Relaxed structures from a DFT study of interstitial F in amorphous In-Ga-Zn oxide (In:Ga:Zn = 4:2:3)

They can include metastable forms and reference structures, such as a clean host or a free molecule. Learned potentials proposed many of the starting structures, and made any amorphous part.

A periodic cell (FGa16In32O96Zn24, charge -1), relaxed in r2SCAN:
169
Lattice="12.9054 0 0 0 12.9054 0 0 0 12.9054" pbc="T T T"
O 11.108 4.057 0.018
Ga 11.404 5.875 0.023
O 9.391 1.609 0.073
O 11.99 12.085 0.058
O 8.665 10.545 0.31
O 0.272 6.516 0.424
O 2.54 4.295 0.635
F 7.746 6.497 0.627
In 9.03 8.347 0.728
In 0.307 8.665 0.717
In 6.354 10.601 0.719
O 6.609 1.068 0.833
In 11.238 1.054 0.866
O 5.08 6.379 0.975
O 0.491 1.315 1.135
Zn 6.287 2.985 1.119
O 10.3 6.719 1.205
In 10.77 10.728 1.236
O 3.433 1.816 1.34
O 2.375 8.882 1.259
O 4.583 11.789 1.423
Ga 3.111 12.903 1.353
Zn 8.257 0.427 1.55
Zn 1.591 2.886 1.525
O 8.027 3.79 1.517
O 7.068 8.82 1.565
Zn 3.906 5.087 1.885
O 9.973 12.5 1.977
O 12.697 10.181 2.079
In 6.461 6.999 2.389
O 5.254 3.818 2.578
Zn 0.834 6.077 2.586
O 9.787 9.27 2.556
O 7.018 11.536 2.58
O 12.095 5.24 2.801
O 11.457 1.688 3.041
O 2.703 6.156 2.956
Zn 2.502 8.277 3.037
Zn 4.217 2.183 3.117
Ga 8.513 3.192 3.113
Ga 5.341 12.089 3.118
O 2.395 12.773 3.06
In 10.23 6.19 3.218
In 0.551 0.849 3.317
O 8.54 1.343 3.405
O 1.155 2.982 3.429
In 8.076 9.938 3.443
O 8.203 6.584 3.476
O 0.56 7.863 3.536
O 5.452 0.845 3.849
In 11.957 3.532 3.91
Ga 12.88 10.338 3.855
In 10.216 0.086 3.988
O 9.869 4.113 3.973
O 6.452 8.727 4.109
O 12.224 12.097 4.069
O 4.255 11.096 4.205
O 5.498 6.027 4.321
O 7.291 3.372 4.57
Ga 5.535 4.155 4.626
Zn 7.054 1.357 4.702
O 3.905 3.193 4.746
Zn 3.559 6.375 4.758
O 3.281 8.325 4.812
Ga 2.77 12.164 4.822
O 9.034 11.33 4.87
O 11.807 9.43 5.044
Ga 12.493 7.705 5.092
O 1.409 10.775 5.126
O 11.041 6.583 5.193
O 1.341 0.772 5.33
In 7.233 7.108 5.261
In 4.992 9.492 5.338
In 1.976 3.474 5.445
Zn 8.874 4.026 5.71
O 12.819 3.652 5.793
O 10.853 0.601 5.9
O 2.55 5.444 6.085
O 8.622 8.507 6.112
In 10.151 10.002 6.232
In 12.688 12.421 6.204
O 8.287 5.672 6.439
O 6.379 10.802 6.436
Zn 7.887 12.005 6.436
O 3.575 12.69 6.399
In 2.144 9.287 6.485
O 7.943 1.103 6.585
O 5.803 4.095 6.576
O 0.72 7.736 6.61
O 10.057 3.175 6.939
In 9.908 6.808 7.021
O 6.159 7.593 7.051
O 3.983 9.795 7.134
Zn 2.357 1.017 7.203
Ga 9.811 1.388 7.151
O 11.586 11.085 7.419
Zn 4.765 11.571 7.37
Zn 6.941 2.594 7.486
O 2.533 2.968 7.545
Ga 1.689 6.303 7.456
In 11.941 3.837 7.645
O 10.752 8.476 7.652
In 7.299 9.311 7.684
Zn 4.32 3.643 7.78
O 8.795 10.873 7.774
O 0.764 0.022 7.949
In 6.653 5.674 7.921
O 0.514 5.237 8.349
O 10.819 5.514 8.521
In 12.329 9.332 8.506
O 1.398 9.933 8.451
O 5.452 2.197 8.721
O 7.752 3.915 8.718
O 2.802 7.129 8.671
O 10.413 0.749 8.762
Zn 10.25 11.568 8.929
O 8.122 6.762 9.135
O 5.305 12.021 9.136
O 2.886 0.824 9.237
O 12.693 2.618 9.178
O 5.165 4.883 9.166
Zn 12.355 0.699 9.307
In 1.989 11.799 9.374
Ga 4.688 0.757 9.568
In 1.791 2.864 9.618
Ga 12.287 6.023 9.719
O 0.043 7.724 9.821
O 6.868 9.482 9.789
In 9.232 5.037 9.921
Zn 3.88 6.025 9.958
In 2.031 8.543 10.099
O 11.17 10.03 10.117
O 10.214 3.251 10.393
In 6.463 3.391 10.366
O 3.224 10.4 10.441
Ga 7.308 7.754 10.476
Zn 5.216 10.579 10.495
O 9.51 12.12 10.646
O 0.399 12.382 10.589
O 2.929 4.287 10.677
In 9.551 1.264 10.82
O 7.451 1.546 10.771
O 0.079 4.741 10.976
Zn 10.773 8.348 11.044
O 10.858 6.377 11.127
O 5.85 6.923 11.153
In 8.345 10.597 11.168
Ga 11.832 3.303 11.293
O 4.749 1.145 11.383
O 7.947 4.571 11.53
O 2.963 7.101 11.457
O 8.727 8.444 11.459
Zn 12.303 10.854 11.483
O 1.718 2.006 11.6
O 11.904 1.512 11.674
O 1.009 9.576 11.8
O 6.521 11.662 11.765
Ga 6.426 0.611 11.985
In 1.719 5.507 12.06
Ga 0.697 0.497 12.215
In 3.583 2.768 12.236
O 5.49 3.704 12.311
Zn 6.397 5.506 12.443
O 4.855 9.591 12.438
Zn 4.566 7.692 12.522
In 2.857 10.307 12.651
Zn 9.145 3.616 12.846
O 11.242 9.06 12.84
O 2.172 12.267 12.848

A periodic cell (FGa16In32O96Zn24, charge -1), relaxed in HSE06:
169
Lattice="12.9054 0 0 0 12.9054 0 0 0 12.9054" pbc="T T T"
O 11.099 4.095 0.02
Ga 11.393 5.91 0.021
O 9.43 1.603 0.066
O 11.968 12.079 0.053
O 8.645 10.549 0.314
O 0.266 6.532 0.418
O 2.533 4.297 0.623
F 7.762 6.489 0.638
In 9.02 8.361 0.734
In 0.296 8.68 0.704
In 6.331 10.595 0.73
O 6.627 1.074 0.823
In 11.262 1.035 0.867
O 5.097 6.393 0.995
O 0.5 1.303 1.142
Zn 6.286 2.99 1.12
O 10.306 6.749 1.224
In 10.76 10.73 1.231
O 3.437 1.819 1.339
O 2.345 8.907 1.253
Ga 3.104 0.002 1.356
O 4.585 11.813 1.428
Zn 8.288 0.463 1.531
Zn 1.609 2.876 1.541
O 8.037 3.764 1.525
O 7.056 8.815 1.565
Zn 3.907 5.101 1.88
O 9.987 12.503 1.982
O 12.67 10.171 2.078
In 6.481 6.998 2.4
O 9.764 9.296 2.541
O 5.251 3.82 2.581
Zn 0.816 6.1 2.578
O 6.995 11.517 2.582
O 12.093 5.23 2.812
O 11.475 1.686 3.046
O 2.695 6.159 2.953
Zn 2.485 8.275 3.027
Zn 4.224 2.189 3.13
Ga 8.522 3.192 3.125
Ga 5.337 12.108 3.115
O 2.397 12.79 3.065
In 10.232 6.177 3.221
In 0.554 0.848 3.33
O 8.558 1.345 3.409
O 1.165 2.969 3.444
In 8.071 9.954 3.435
O 8.21 6.584 3.492
O 0.55 7.865 3.541
Ga 12.865 10.339 3.848
O 5.463 0.852 3.856
In 11.972 3.527 3.909
In 10.224 0.081 3.986
O 9.882 4.106 3.972
O 6.482 8.733 4.135
O 12.225 12.098 4.072
O 4.255 11.112 4.2
O 5.514 6.029 4.329
O 7.3 3.375 4.573
Ga 5.543 4.161 4.632
Zn 7.07 1.367 4.7
O 3.904 3.22 4.75
Zn 3.563 6.39 4.748
O 3.299 8.338 4.789
Ga 2.753 12.155 4.821
O 9.039 11.317 4.868
O 11.788 9.432 5.025
Ga 12.482 7.716 5.094
O 1.41 10.752 5.1
O 11.037 6.591 5.187
O 1.322 0.73 5.333
In 7.245 7.108 5.276
In 4.992 9.513 5.305
In 1.986 3.512 5.452
Zn 8.898 4.034 5.712
O 12.83 3.654 5.787
O 10.842 0.588 5.899
O 2.552 5.463 6.088
O 8.629 8.487 6.153
In 10.15 9.983 6.232
In 12.669 12.415 6.205
O 8.3 5.671 6.45
O 6.378 10.791 6.444
Zn 7.9 11.984 6.437
O 3.558 12.669 6.399
In 2.15 9.292 6.464
O 7.951 1.093 6.593
O 5.819 4.083 6.582
O 0.743 7.748 6.582
O 10.08 3.165 6.939
In 9.917 6.803 7.023
O 6.187 7.565 7.072
O 3.987 9.775 7.1
Zn 2.339 1.004 7.194
Ga 9.818 1.385 7.154
O 11.579 11.073 7.402
Zn 4.757 11.555 7.366
Zn 6.936 2.574 7.503
O 2.541 2.959 7.54
Ga 1.679 6.32 7.45
In 11.955 3.844 7.637
O 10.814 8.451 7.605
In 7.285 9.303 7.681
Zn 4.333 3.635 7.785
O 8.796 10.843 7.766
O 0.753 -0.001 7.947
In 6.668 5.657 7.931
O 0.486 5.268 8.325
O 1.399 9.931 8.438
O 10.806 5.503 8.527
In 12.333 9.346 8.505
O 5.45 2.189 8.741
O 7.753 3.899 8.728
O 2.787 7.125 8.678
O 10.413 0.741 8.765
Zn 10.231 11.559 8.924
O 12.721 2.621 9.142
O 5.273 12.017 9.14
O 2.873 0.807 9.232
O 5.178 4.882 9.173
O 8.124 6.736 9.163
Zn 12.36 0.713 9.301
In 1.971 11.79 9.372
Ga 4.671 0.753 9.575
In 1.802 2.835 9.618
Ga 12.276 6.033 9.715
O 0.043 7.73 9.801
O 6.871 9.477 9.784
In 9.231 5.013 9.918
Zn 3.857 6.004 9.944
In 2.022 8.536 10.093
O 11.176 10.041 10.101
O 10.218 3.236 10.408
In 6.467 3.385 10.373
O 3.202 10.391 10.437
Ga 7.317 7.757 10.477
Zn 5.202 10.576 10.498
O 9.466 12.12 10.63
O 0.406 12.395 10.594
O 2.912 4.276 10.668
In 9.542 1.256 10.82
O 7.452 1.546 10.788
O 0.07 4.748 10.971
Zn 10.758 8.368 11.046
O 10.862 6.395 11.125
O 5.867 6.937 11.172
In 8.318 10.606 11.186
Ga 11.821 3.322 11.324
O 4.747 1.154 11.381
O 7.951 4.557 11.524
O 2.949 7.089 11.455
O 8.72 8.465 11.466
Zn 12.308 10.864 11.478
O 1.751 1.999 11.595
O 11.94 1.536 11.693
O 1.001 9.571 11.789
O 6.503 11.657 11.78
Ga 6.413 0.608 11.987
In 1.708 5.502 12.055
Ga 0.716 0.513 12.211
In 3.588 2.78 12.239
O 5.49 3.708 12.304
Zn 6.409 5.513 12.441
Zn 4.566 7.688 12.517
O 4.828 9.599 12.453
In 2.835 10.305 12.64
O 11.237 9.073 12.836
Zn 9.149 3.613 12.851
O 2.168 12.258 12.859
